Relaxed crystal structures

BaPt2P3 (P21/c), relaxed in r2SCAN+rVV10:
{"group": "P2_1/c", "cell": {"a": 8.373, "b": 5.783, "c": 11.589, "beta": 106.86}, "sites": [["Ba", "4e", 0.2404, 0.0838, 0.3519], ["Pt", "2a", 0, 0, 0], ["Pt", "2b", 0.5, 0, 0], ["Pt", "4e", 0.3378, 0.5174, 0.1616], ["P", "4e", 0.069, 0.1201, 0.571], ["P", "4e", 0.2753, 0.6147, 0.5823], ["P", "4e", 0.4544, 0.1542, 0.1747]]}

Sc2SiP (Cmcm), relaxed in r2SCAN+rVV10:
{"group": "Cmcm", "cell": {"a": 3.889, "b": 20.577, "c": 3.691}, "sites": [["Sc", "4c", 0, 0.0653, 0.25], ["Sc", "4c", 0, 0.3141, 0.25], ["Si", "4c", 0, 0.4607, 0.25], ["P", "4c", 0, 0.1878, 0.25]]}
